Relaxed structures from a DFT study of these cases:
- a Si dangling bond (backed by three Si) with N in place of the Si near the interface of nitrided SiO2 on Si(001)
- a Si dangling bond (backed by three Si) near the interface of nitrided SiO2 on Si(001)

They can include metastable forms and reference structures, such as a clean host or a free molecule. Learned potentials proposed many of the starting structures, and made any amorphous part.

A periodic cell (H4N10O79Si168), relaxed in r2SCAN:
261
Lattice="12.1738 0 0 0 12.1738 0 0.1774 0.0424 29.7856" pbc="T T T"
O 0.747 5.76 0.134
O 4.866 9.829 0.167
O 7.217 2.58 0.318
Si 10.695 11.705 0.337
Si 1.613 0.278 0.374
Si 8.767 3.035 0.567
Si 4.035 5.364 0.559
Si 10.764 7.871 0.603
Si 6.364 10.348 0.609
Si 5.783 1.902 0.674
O 1.285 3.401 0.658
Si 8.486 6.98 0.739
Si 3.417 9.265 0.722
Si 0.077 6.329 1.562
Si 9.795 1.242 1.741
Si 1.414 2.193 1.758
Si 10.946 9.861 1.82
Si 4.858 3.649 1.914
Si 8.616 4.949 1.897
Si 3.762 7.275 1.879
Si 7.353 8.631 1.913
Si 6.109 0.019 2.005
Si 2.425 10.922 1.972
Si 11.647 1.818 3.113
Si 10.568 5.423 3.098
Si 1.846 6.735 3.128
Si 8.032 0.595 3.226
Si 6.745 4.303 3.209
Si 3.084 2.949 3.261
Si 5.565 7.897 3.251
Si 9.171 9.266 3.258
Si 0.604 10.283 3.254
Si 4.249 11.62 3.308
Si 7.388 2.454 4.544
Si 11.064 3.63 4.531
Si 2.438 4.863 4.495
Si 9.868 7.307 4.458
Si 0.043 12.175 4.545
Si 6.16 6.085 4.613
Si 1.264 8.485 4.594
Si 4.91 9.737 4.58
Si 3.71 1.224 4.698
Si 8.588 11.008 4.673
Si 9.219 3.057 5.901
Si 0.672 4.255 5.924
Si 4.281 5.462 5.891
Si 8.043 6.694 5.885
Si 11.617 7.894 5.93
Si 3.101 9.107 5.939
Si 1.847 0.597 5.965
Si 5.585 1.836 5.96
Si 6.736 10.352 5.954
Si 10.439 11.584 5.979
Si 9.818 1.246 7.298
Si 1.274 2.448 7.306
Si 4.933 3.667 7.289
Si 8.626 4.881 7.286
Si 0.062 6.079 7.292
Si 3.706 7.271 7.29
Si 7.39 8.503 7.27
Si 11.032 9.719 7.308
Si 2.486 10.931 7.294
Si 6.155 12.172 7.317
Si 8.001 0.599 8.647
Si 6.772 4.284 8.636
Si 5.555 7.875 8.63
Si 4.315 11.553 8.647
Si 11.631 1.848 8.672
Si 3.109 3.047 8.658
Si 10.439 5.484 8.678
Si 1.885 6.679 8.666
Si 9.197 9.099 8.662
Si 0.688 10.31 8.67
Si 3.707 1.208 9.995
Si 7.395 2.441 9.975
Si 11.077 3.679 10.044
Si 2.527 4.875 10.047
Si 6.169 6.086 10.045
Si 4.913 9.701 9.983
Si 8.6 10.934 9.999
Si 0.082 12.165 9.984
Si 9.79 7.281 10.067
Si 1.271 8.486 10.05
Si 5.554 1.828 11.303
Si 9.223 3.076 11.336
Si 6.751 10.295 11.314
Si 10.448 11.532 11.332
Si 1.892 0.589 11.369
Si 0.742 4.241 11.441
Si 4.344 5.514 11.426
Si 11.615 7.898 11.428
Si 3.103 9.1 11.398
Si 7.973 6.641 11.463
Si 9.916 1.247 12.597
Si 6.117 12.136 12.601
Si 5.01 3.647 12.698
Si 2.421 10.921 12.736
Si 1.417 2.395 12.795
Si 8.572 4.772 12.841
Si 12.227 6.058 12.779
Si 3.724 7.337 12.839
Si 7.345 8.516 12.756
Si 11.008 9.752 12.777
Si 8.023 0.639 13.77
Si 11.709 1.786 14.048
Si 4.287 11.524 13.988
Si 3.338 2.958 14.146
Si 9.158 9.16 14.104
Si 6.731 4.103 14.237
Si 10.425 5.382 14.16
Si 1.844 6.7 14.153
Si 5.576 7.952 14.215
Si 0.63 10.342 14.198
Si 8.586 11.161 15.258
Si 7.203 2.045 15.438
Si 2.542 4.805 15.375
Si 9.771 7.266 15.391
Si 0.144 0.061 15.549
Si 4.17 1.107 15.512
Si 11.015 3.501 15.494
Si 6.152 6.008 15.529
Si 4.95 9.895 15.529
Si 1.185 8.502 15.592
N 5.911 0.953 16.145
Si 6.568 11.446 16.508
Si 10.176 0.025 16.667
Si 9.269 2.36 16.66
Si 0.89 3.833 16.718
Si 4.15 5.83 16.749
Si 7.89 7.027 16.736
Si 2.086 0.925 16.782
Si 3.174 8.907 16.809
Si 11.362 8.102 16.866
O 7.231 8.577 16.927
H 10.796 9.48 16.886
O 3.711 7.378 17.036
O 1.521 2.404 17.259
O 0.73 4.856 17.977
O 9.04 3.268 18.059
O 2.372 12.183 18.111
O 4.204 5.182 18.249
N 7.117 10.995 18.199
N 9.935 11.38 18.211
Si 7.006 9.267 18.396
N 2.969 9.5 18.45
O 0.393 10.54 18.374
O 5.552 8.87 18.949
Si 1.93 10.808 18.852
Si 8.352 6.844 19.047
Si 8.432 11.769 19.018
Si 11.161 7.529 19.218
Si 11.166 10.632 19.191
O 8.168 1.196 19.251
O 8.11 8.474 19.326
Si 8.371 2.797 19.464
Si 0.817 5.273 19.536
Si 4.082 8.797 19.593
O 7.077 6.062 19.656
N 9.893 6.309 19.687
O 0.404 6.845 19.674
O 6.908 3.449 19.777
Si 3.796 5.639 19.757
O 3.765 7.247 19.945
N 10.939 9.076 20.031
O 2.313 5.066 20.11
O 11.836 4.431 20.298
O 11.282 11.758 20.372
Si 6.529 4.834 20.546
O 1.908 10.993 20.457
O 8.684 11.225 20.535
Si 10.318 4.887 20.707
O 4.926 4.964 20.706
N 9.358 3.377 20.778
O 4.06 9.671 20.964
Si 10.005 11.725 21.375
Si 2.905 10.574 21.66
Si 10.692 9.071 21.765
O 9.755 0.95 22.042
O 7.325 4.998 21.952
O 9.401 8.214 22.226
Si 9.259 2.456 22.282
O 10.452 5.397 22.263
O 3.441 11.951 22.314
O 10.386 10.547 22.389
O 12.008 8.549 22.555
O 2.193 9.675 22.788
O 7.802 2.278 23.018
O 5.823 0.52 23.076
O 10.342 3.044 23.313
Si 7.038 5.649 23.404
Si 10.962 4.515 23.532
O 5.44 5.54 23.486
Si 4.288 0.326 23.562
O 0.397 4.455 23.611
O 7.436 7.212 23.56
Si 0.925 9.122 23.606
Si 8.737 8.179 23.716
Si 6.968 1.247 23.973
O 2.879 5.236 24
O 3.833 1.778 24.159
O 8.374 9.659 24.3
O 7.916 0.095 24.547
O 0.365 10.307 24.539
O 7.777 4.774 24.551
Si 4.35 5.434 24.642
H 9.681 7.558 24.639
O 1.347 7.904 24.578
Si 1.554 4.642 24.716
O 4.155 11.401 24.746
O 10.356 5.04 24.932
Si 8.722 11.012 25.14
O 10.279 11.463 25.074
O 6.17 1.964 25.232
Si 4.613 2.462 25.438
O 1.857 3.293 25.549
O 4.64 4.085 25.496
O 4.482 6.795 25.507
Si 8.96 4.634 25.655
Si 11.649 10.921 25.726
O 1.096 5.654 25.869
O 5.345 9.386 25.903
Si 0.855 7.222 25.961
Si 4.349 10.655 26.15
O 9.042 3.134 26.262
O 11.458 7.398 26.252
Si 5.236 7.858 26.472
O 0.342 12.041 26.498
O 2.965 10.013 26.72
O 8.354 10.777 26.696
O 6.708 7.341 26.813
N 3.761 2.043 26.899
O 8.693 5.644 26.868
O 11.238 9.858 26.865
Si 2.274 2.928 27.075
O 1.658 7.805 27.221
O 9.18 8.196 27.262
Si 10.78 8.395 27.322
O 4.85 11.748 27.255
O 10.788 1.48 27.482
Si 8.12 7.001 27.499
Si 9.386 2.26 27.592
O 1.144 2.012 27.738
Si 2.839 8.745 27.734
Si 12.234 0.834 27.768
H 7.258 1.339 27.805
O 4.262 7.951 27.767
N 8.225 1.043 27.866
Si 4.203 0.847 28.051
O 2.326 4.235 28.056
Si 8.439 11.541 28.121
O 9.534 3.305 28.842
O 11.322 8.111 28.805
O 9.863 11.315 28.893
O 2.943 0.408 28.974
O 5.341 1.48 29.013
O 7.298 10.832 29.025
O 7.917 6.784 29.074
H 5.119 5.602 29.183
O 2.545 9.185 29.248
N 0.209 0.095 29.35
Si 2.089 4.686 29.613

A periodic cell (H4N10O79Si168, charge +1, net moment 1 μB), relaxed in r2SCAN:
261
Lattice="12.1738 0 0 0 12.1738 0 0.1774 0.0424 29.7856" pbc="T T T"
O 0.753 5.755 0.134
O 4.871 9.828 0.171
O 7.225 2.572 0.328
Si 10.702 11.709 0.325
Si 1.62 0.272 0.362
Si 4.04 5.364 0.548
Si 8.773 3.036 0.558
Si 10.772 7.873 0.594
Si 6.369 10.351 0.599
Si 5.786 1.899 0.665
O 1.295 3.395 0.651
Si 8.492 6.982 0.728
Si 3.419 9.263 0.712
Si 0.084 6.33 1.556
Si 9.803 1.244 1.744
Si 1.421 2.193 1.754
Si 10.948 9.864 1.819
Si 4.864 3.653 1.913
Si 8.62 4.951 1.897
Si 3.765 7.272 1.878
Si 7.357 8.631 1.912
Si 6.111 0.018 2.009
Si 2.428 10.922 1.972
Si 11.655 1.817 3.11
Si 10.572 5.424 3.092
Si 1.848 6.738 3.125
Si 8.038 0.595 3.22
Si 6.751 4.302 3.204
Si 5.567 7.898 3.245
Si 0.605 10.286 3.249
Si 3.093 2.949 3.257
Si 9.175 9.268 3.253
Si 4.252 11.617 3.305
Si 7.39 2.455 4.547
Si 11.07 3.632 4.53
Si 2.441 4.865 4.496
Si 9.871 7.305 4.459
Si 0.046 12.178 4.549
Si 6.164 6.085 4.613
Si 1.267 8.485 4.595
Si 4.914 9.735 4.584
Si 3.712 1.226 4.699
Si 8.591 11.008 4.675
Si 9.225 3.056 5.898
Si 0.676 4.255 5.922
Si 4.286 5.462 5.888
Si 8.046 6.692 5.883
Si 11.619 7.895 5.929
Si 3.102 9.107 5.938
Si 1.851 0.597 5.966
Si 5.589 1.833 5.958
Si 6.74 10.353 5.954
Si 10.442 11.582 5.979
Si 9.822 1.247 7.301
Si 1.277 2.448 7.309
Si 4.934 3.666 7.289
Si 8.629 4.879 7.287
Si 0.065 6.079 7.295
Si 3.708 7.271 7.292
Si 7.393 8.502 7.272
Si 11.034 9.718 7.311
Si 2.49 10.931 7.298
Si 6.158 12.172 7.321
Si 8.004 0.599 8.647
Si 6.776 4.282 8.634
Si 5.558 7.874 8.629
Si 4.318 11.552 8.648
Si 11.634 1.847 8.672
Si 3.112 3.047 8.658
Si 10.442 5.483 8.677
Si 1.889 6.677 8.666
Si 9.201 9.096 8.662
Si 0.69 10.309 8.671
Si 3.71 1.208 9.996
Si 7.398 2.44 9.976
Si 11.079 3.678 10.047
Si 2.53 4.874 10.048
Si 6.172 6.084 10.043
Si 4.916 9.699 9.985
Si 8.602 10.933 9.999
Si 0.086 12.165 9.987
Si 9.793 7.279 10.069
Si 1.274 8.484 10.05
Si 5.557 1.827 11.302
Si 9.225 3.074 11.336
Si 6.754 10.292 11.314
Si 10.45 11.53 11.332
Si 1.896 0.588 11.369
Si 0.746 4.239 11.441
Si 4.349 5.513 11.425
Si 11.619 7.895 11.428
Si 3.106 9.097 11.397
Si 7.976 6.638 11.462
Si 9.921 1.246 12.598
Si 6.121 12.136 12.599
Si 5.015 3.646 12.696
Si 2.425 10.919 12.734
Si 1.422 2.394 12.794
Si 8.574 4.771 12.841
Si 12.23 6.056 12.778
Si 3.728 7.335 12.836
Si 7.349 8.515 12.753
Si 11.012 9.75 12.775
Si 8.025 0.636 13.769
Si 11.714 1.785 14.047
Si 4.291 11.521 13.986
Si 3.344 2.956 14.144
Si 9.162 9.156 14.104
Si 6.735 4.102 14.237
Si 10.429 5.38 14.159
Si 1.85 6.698 14.152
Si 5.58 7.948 14.214
Si 0.633 10.341 14.197
Si 8.592 11.157 15.255
Si 7.207 2.044 15.437
Si 2.547 4.802 15.369
Si 9.777 7.264 15.389
Si 0.148 0.06 15.547
Si 4.176 1.104 15.512
Si 11.018 3.5 15.492
Si 6.159 6.008 15.526
Si 4.957 9.893 15.525
Si 1.187 8.5 15.588
N 5.916 0.953 16.14
Si 6.573 11.445 16.509
Si 10.179 0.023 16.668
Si 9.274 2.359 16.661
Si 0.898 3.833 16.718
Si 4.155 5.828 16.749
Si 7.895 7.029 16.738
Si 2.09 0.923 16.782
Si 3.177 8.905 16.809
Si 11.366 8.102 16.867
O 7.237 8.579 16.921
H 10.8 9.48 16.873
O 3.714 7.376 17.021
O 1.526 2.402 17.253
O 0.74 4.86 17.97
O 9.041 3.27 18.053
O 2.378 12.179 18.105
O 4.205 5.181 18.246
N 7.122 10.996 18.193
N 9.938 11.377 18.206
Si 7.01 9.267 18.393
N 2.972 9.498 18.445
O 0.396 10.54 18.369
Si 1.933 10.806 18.85
O 5.553 8.871 18.937
Si 8.357 6.846 19.05
Si 8.436 11.771 19.018
O 8.174 1.197 19.241
Si 11.166 7.53 19.221
Si 11.171 10.632 19.191
O 8.114 8.476 19.322
Si 8.374 2.799 19.461
Si 0.822 5.273 19.533
O 7.08 6.062 19.649
Si 4.086 8.796 19.591
N 9.898 6.311 19.683
O 0.409 6.845 19.668
O 6.911 3.45 19.772
Si 3.8 5.638 19.757
O 3.769 7.246 19.936
N 10.944 9.076 20.03
O 2.317 5.065 20.106
O 11.839 4.429 20.286
O 11.286 11.761 20.367
Si 6.533 4.834 20.543
O 1.911 10.991 20.453
O 8.689 11.227 20.533
Si 10.323 4.886 20.702
O 4.93 4.965 20.703
N 9.362 3.378 20.773
O 4.065 9.672 20.958
Si 10.01 11.728 21.373
Si 2.91 10.575 21.657
Si 10.697 9.072 21.765
O 7.33 5.001 21.948
O 9.761 0.954 22.039
O 9.403 8.216 22.222
Si 9.262 2.458 22.278
O 10.46 5.399 22.255
O 3.445 11.951 22.309
O 10.392 10.55 22.387
O 12.012 8.548 22.554
O 2.197 9.676 22.784
O 7.803 2.28 23.01
O 5.828 0.518 23.075
O 10.34 3.049 23.312
Si 7.041 5.652 23.4
Si 10.968 4.518 23.526
O 5.444 5.539 23.484
Si 4.292 0.327 23.556
O 0.403 4.452 23.603
O 7.437 7.216 23.556
Si 0.932 9.12 23.602
Si 8.737 8.182 23.711
Si 6.972 1.249 23.967
O 2.884 5.237 24
O 3.839 1.78 24.153
O 8.375 9.663 24.295
O 7.925 0.102 24.547
O 7.782 4.778 24.547
O 0.372 10.301 24.543
Si 4.355 5.433 24.64
H 9.68 7.562 24.637
O 1.359 7.901 24.573
Si 1.556 4.641 24.71
O 4.154 11.405 24.744
O 10.365 5.049 24.924
Si 8.726 11.014 25.133
O 10.284 11.461 25.075
O 6.176 1.965 25.229
Si 4.619 2.464 25.43
O 1.859 3.291 25.544
O 4.644 4.085 25.495
O 4.488 6.792 25.509
Si 8.969 4.642 25.646
Si 11.656 10.92 25.723
O 1.094 5.65 25.864
O 5.348 9.386 25.896
Si 0.862 7.219 25.953
Si 4.353 10.655 26.142
O 11.466 7.407 26.246
O 9.053 3.141 26.255
Si 5.242 7.859 26.467
O 0.348 12.045 26.491
O 2.968 10.016 26.718
O 8.355 10.777 26.691
O 6.715 7.347 26.814
N 3.766 2.042 26.894
O 8.703 5.648 26.863
O 11.246 9.868 26.875
Si 2.281 2.927 27.066
O 1.666 7.799 27.217
O 9.189 8.201 27.271
Si 10.79 8.4 27.317
O 4.858 11.744 27.253
O 10.797 1.487 27.491
Si 8.128 7.004 27.492
Si 9.393 2.265 27.581
H 7.266 1.339 27.738
O 1.155 2.012 27.743
Si 2.844 8.744 27.724
Si 12.242 0.838 27.759
O 4.27 7.956 27.767
N 8.229 1.05 27.854
Si 4.208 0.844 28.04
O 2.334 4.236 28.05
Si 8.441 11.549 28.11
O 9.536 3.309 28.837
O 11.334 8.113 28.802
O 9.862 11.326 28.892
O 2.952 0.401 28.972
O 5.341 1.48 29.011
O 7.301 10.842 29.023
O 7.923 6.78 29.07
H 5.131 5.605 29.179
O 2.549 9.183 29.243
N 0.216 0.095 29.347
Si 2.094 4.682 29.603

A periodic cell (H4N10O79Si168), relaxed in HSE06:
261
Lattice="12.1738 0 0 0 12.1738 0 0.1774 0.0424 29.7856" pbc="T T T"
O 0.743 5.743 0.163
O 4.884 9.817 0.187
O 7.223 2.576 0.349
Si 10.705 11.718 0.347
Si 1.618 0.286 0.383
Si 8.77 3.035 0.587
Si 4.028 5.359 0.585
Si 10.771 7.873 0.623
Si 6.376 10.349 0.625
Si 5.786 1.902 0.69
O 1.288 3.391 0.681
Si 3.432 9.259 0.731
Si 8.502 6.975 0.759
Si 0.078 6.327 1.582
Si 9.801 1.244 1.759
Si 1.417 2.188 1.781
Si 10.95 9.869 1.829
Si 4.863 3.647 1.932
Si 8.622 4.946 1.918
Si 3.764 7.273 1.897
Si 7.36 8.628 1.924
Si 6.111 0.018 2.019
Si 2.431 10.92 1.972
Si 11.65 1.817 3.13
Si 10.572 5.424 3.113
Si 1.849 6.737 3.144
Si 8.036 0.593 3.236
Si 6.748 4.303 3.224
Si 3.09 2.946 3.277
Si 5.571 7.896 3.261
Si 9.178 9.268 3.265
Si 0.611 10.284 3.259
Si 4.249 11.619 3.316
Si 11.07 3.63 4.543
Si 2.442 4.863 4.504
Si 9.872 7.309 4.463
Si 7.392 2.453 4.552
Si 6.165 6.085 4.623
Si 1.267 8.488 4.603
Si 4.913 9.737 4.585
Si 0.048 12.173 4.553
Si 3.714 1.221 4.709
Si 8.591 11.007 4.681
Si 9.223 3.057 5.907
Si 0.678 4.255 5.932
Si 4.285 5.462 5.896
Si 8.049 6.694 5.889
Si 11.62 7.895 5.935
Si 3.106 9.106 5.943
Si 1.85 0.595 5.973
Si 5.59 1.834 5.966
Si 6.739 10.351 5.957
Si 10.444 11.581 5.984
Si 9.824 1.246 7.299
Si 1.278 2.446 7.309
Si 4.936 3.666 7.29
Si 8.63 4.881 7.288
Si 0.066 6.08 7.294
Si 3.71 7.27 7.292
Si 7.393 8.502 7.271
Si 11.035 9.718 7.311
Si 2.491 10.929 7.297
Si 6.16 12.17 7.319
Si 8.006 0.598 8.645
Si 6.776 4.284 8.635
Si 5.559 7.874 8.628
Si 4.319 11.551 8.646
Si 11.635 1.847 8.672
Si 3.114 3.046 8.658
Si 10.444 5.483 8.677
Si 1.89 6.678 8.665
Si 9.201 9.097 8.661
Si 0.693 10.308 8.669
Si 3.712 1.207 9.991
Si 7.401 2.44 9.97
Si 11.083 3.679 10.041
Si 2.531 4.874 10.043
Si 6.173 6.085 10.041
Si 1.276 8.483 10.047
Si 4.917 9.698 9.978
Si 8.604 10.932 9.993
Si 0.088 12.164 9.979
Si 9.794 7.279 10.063
Si 5.56 1.825 11.296
Si 9.228 3.076 11.328
Si 6.756 10.292 11.304
Si 10.454 11.529 11.323
Si 1.897 0.587 11.362
Si 0.747 4.239 11.437
Si 4.348 5.514 11.42
Si 11.618 7.896 11.421
Si 3.108 9.098 11.391
Si 7.978 6.638 11.457
Si 9.922 1.246 12.582
Si 6.123 12.132 12.589
Si 5.017 3.645 12.686
Si 7.35 8.515 12.743
Si 2.426 10.918 12.725
Si 1.425 2.393 12.786
Si 8.576 4.769 12.834
Si 12.23 6.057 12.771
Si 3.729 7.336 12.83
Si 11.013 9.75 12.766
Si 8.029 0.635 13.752
Si 11.713 1.782 14.031
Si 4.295 11.516 13.972
Si 3.347 2.954 14.133
Si 1.848 6.699 14.141
Si 9.163 9.158 14.089
Si 6.736 4.098 14.225
Si 10.428 5.38 14.151
Si 5.583 7.949 14.202
Si 0.635 10.338 14.184
Si 8.595 11.16 15.239
Si 7.207 2.034 15.419
Si 2.547 4.802 15.357
Si 9.774 7.27 15.379
Si 0.152 0.06 15.529
Si 4.181 1.098 15.492
Si 11.018 3.493 15.477
Si 6.16 6.007 15.511
Si 4.961 9.889 15.513
Si 1.19 8.502 15.58
N 5.916 0.947 16.122
Si 6.577 11.444 16.483
Si 9.272 2.348 16.642
Si 10.185 12.196 16.645
Si 0.896 3.823 16.694
Si 4.155 5.832 16.725
Si 7.891 7.03 16.722
Si 2.093 0.919 16.759
Si 3.182 8.908 16.795
Si 11.363 8.115 16.85
O 7.222 8.572 16.914
H 10.801 9.496 16.861
O 3.718 7.379 17.005
O 1.531 2.397 17.228
O 9.041 3.258 18.036
O 0.735 4.841 17.954
O 2.377 12.175 18.083
O 4.208 5.187 18.223
N 7.133 10.996 18.17
N 9.949 11.383 18.189
Si 7.01 9.27 18.38
N 2.978 9.5 18.435
O 0.405 10.529 18.369
Si 1.941 10.809 18.838
O 5.557 8.896 18.946
Si 8.358 6.843 19.03
Si 8.444 11.772 18.989
O 8.179 1.196 19.225
Si 11.161 7.53 19.2
Si 11.172 10.626 19.174
O 8.108 8.468 19.304
Si 8.377 2.795 19.443
Si 0.821 5.271 19.506
O 7.098 6.047 19.641
O 0.404 6.84 19.636
Si 4.086 8.799 19.581
Si 3.803 5.641 19.73
N 9.9 6.31 19.669
O 6.916 3.442 19.766
O 3.78 7.246 19.917
N 10.938 9.073 20.018
O 2.318 5.075 20.079
O 11.841 4.432 20.268
O 1.932 11.008 20.44
O 11.293 11.752 20.351
Si 6.535 4.828 20.531
O 8.695 11.231 20.505
Si 10.328 4.887 20.688
O 4.932 4.963 20.675
N 9.36 3.383 20.759
O 4.051 9.655 20.961
Si 10.012 11.73 21.344
Si 2.906 10.571 21.653
Si 10.686 9.081 21.751
O 7.314 4.994 21.945
O 9.77 0.96 22
O 10.475 5.386 22.244
O 9.397 8.231 22.222
Si 9.267 2.456 22.26
O 3.452 11.935 22.321
O 10.379 10.559 22.365
O 11.998 8.568 22.55
O 2.175 9.683 22.775
O 7.818 2.261 23.005
O 5.826 0.52 23.072
O 10.35 3.04 23.291
Si 7.037 5.651 23.395
Si 10.968 4.508 23.52
O 5.44 5.554 23.478
O 7.447 7.209 23.55
Si 4.297 0.313 23.568
O 0.401 4.45 23.626
Si 0.912 9.139 23.602
Si 8.736 8.189 23.711
Si 6.972 1.245 23.964
O 2.883 5.252 24.008
O 3.833 1.757 24.17
O 8.363 9.661 24.309
O 7.771 4.775 24.543
O 0.362 10.325 24.539
O 7.911 0.093 24.55
Si 4.359 5.438 24.639
H 9.686 7.574 24.631
O 1.321 7.922 24.579
Si 1.56 4.654 24.723
O 4.179 11.388 24.752
O 10.344 5.035 24.909
Si 8.712 11.011 25.149
O 10.269 11.45 25.079
O 6.172 1.966 25.216
Si 4.617 2.46 25.434
O 4.648 4.08 25.474
O 4.511 6.787 25.515
O 1.876 3.313 25.562
Si 8.954 4.639 25.647
Si 11.641 10.918 25.731
O 1.104 5.671 25.868
O 5.349 9.384 25.928
Si 0.849 7.235 25.964
Si 4.359 10.657 26.164
O 9.046 3.151 26.278
O 11.455 7.387 26.275
Si 5.24 7.856 26.489
O 0.318 12.04 26.511
O 2.976 10.02 26.734
O 8.352 10.793 26.709
O 8.686 5.656 26.849
N 3.775 2.058 26.907
O 6.706 7.35 26.861
O 11.241 9.846 26.861
Si 2.285 2.935 27.084
O 1.652 7.829 27.217
O 9.182 8.195 27.274
Si 10.781 8.391 27.337
O 4.843 11.76 27.263
O 10.799 1.511 27.5
Si 8.127 7 27.515
Si 9.392 2.277 27.607
O 1.157 2.003 27.723
Si 2.841 8.749 27.739
Si 12.234 0.843 27.776
H 7.271 1.351 27.817
O 4.25 7.939 27.768
N 8.236 1.056 27.879
Si 4.208 0.861 28.061
O 2.325 4.226 28.083
Si 8.448 11.555 28.135
O 11.311 8.119 28.823
O 9.53 3.313 28.863
O 9.874 11.335 28.902
O 2.951 0.434 28.991
O 5.345 1.489 29.028
O 7.956 6.763 29.089
O 7.318 10.848 29.052
H 5.106 5.6 29.206
O 2.563 9.181 29.256
N 0.214 0.112 29.361
Si 2.085 4.675 29.639
